Relaxed crystal structures

Rb2LiGaF6 (P-3m1), relaxed in r2SCAN:
{"group": "P-3m1", "cell": {"a": 5.902, "c": 4.977}, "sites": [["Rb", "2d", "1/3", "2/3", 0.7269], ["Li", "1b", 0, 0, 0.5], ["Ga", "1a", 0, 0, 0], ["F", "6i", 0.1465, 0.8535, 0.2333]]}
